Mn2V3AlS8 (R-3m)

Mn2V3AlS8 was modelled from Mn2Cr3AlS8 (R-3m; itself a constructed crystal) by replacing Cr by V.

How was it computed?
We optimised the atoms and lattice with plane-wave r2SCAN in our DFT code, keeping the symmetry. For comparison we relaxed it with the hybrid HSE06 (our DFT code).

Computing times, on virtual CPUs of a shared AMD EPYC server
Method | k-points | One run
r2SCAN (our DFT code) | 5×5×5 | 77 s on 1 CPU
r2SCAN (VASP) | 5×5×5 | not given
r2SCAN+rVV10 (our DFT code) | 5×5×5 | 62 s on 1 CPU
HSE06 (our DFT code) | 5×5×5 | 67 s on 8 CPUs
HISS (our DFT code) | 5×5×5 | 56 s on 8 CPUs
PBEsol+DMFT (w2dynamics) | 6×6×6 | not given
One run is the wall time to compute the 14-atom cell from scratch, at fixed geometry with those k-points, plus any analysis of its bands, orbitals and charges, which differs between methods. DMFT's k-points and times are for primitive cells, which can have fewer atoms, and one run covers its bands and all the iterations of its loop.

A machine-learned potential finds that this structure, once disturbed, distorts and gains at least 6 meV per atom. The formation energy's elemental references include antiferromagnetic fcc Mn and the S8 molecule. Bulk Mn2V3AlS8 was computed with one antiparallel order, which can lower its symmetry. At its relaxed geometry under PBEsol, the parallel order ends about 95 meV per magnetic atom higher, and no other order was tried.

What does the calculation predict?
Property | r2SCAN | HSE06
Band gap (eV) | 0.31 | 1.46
Formation energy (eV/atom) | −1.214 | −1.329
Spin moment per atom (μB) | 0.29 | 0.29
Volume per atom (Å³) | 18.66 | 18.98

In r2SCAN the valence edge is mainly S p and Mn d; the conduction edge is mainly V d. The hybrid HISS in our DFT code disagrees on the band gap, giving 2.17 eV. The machine-learned potential PET-OMat-S disagrees on the formation energy, giving −0.844 eV/atom. Dynamical mean-field theory (PBEsol+DMFT in w2dynamics; U = 6 eV and J = 0.76 eV on Mn d; U = 4.9 eV and J = 0.64 eV on V d; a static U of 3 eV on S p) describes the paramagnet at 600 K. Such results depend on U and J, and some true Mott insulators stay metals. The paramagnet is a metal whose carriers scatter off the localised d electrons of Mn, so no mass enhancement is given. It has unscreened d moments of up to 4.7 μB.

What is known of its stability?
At 0 K, the machine-learned potential PET-OMat-S finds it unstable, with imaginary vibration at the zone centre (down to 177i cm⁻¹).

Where are the atoms?
The crystal is trigonal (R-3m). Its primitive cell in extended XYZ format, in Å:
14
Lattice="-3.5606 2.0557 5.9484 0 -4.1114 5.9484 3.5606 2.0557 5.9484" pbc="T T T"
Al 0 0 0
S 0 0 4.285
S 0 0 13.56
S 0 -2.236 7.466
S 0 2.236 10.379
S 1.937 1.118 7.466
S -1.937 -1.118 10.379
S -1.937 1.118 7.466
S 1.937 -1.118 10.379
V 1.78 1.028 2.974
V -1.78 1.028 2.974
V 0 -2.056 2.974
Mn 0 0 6.691
Mn 0 0 11.154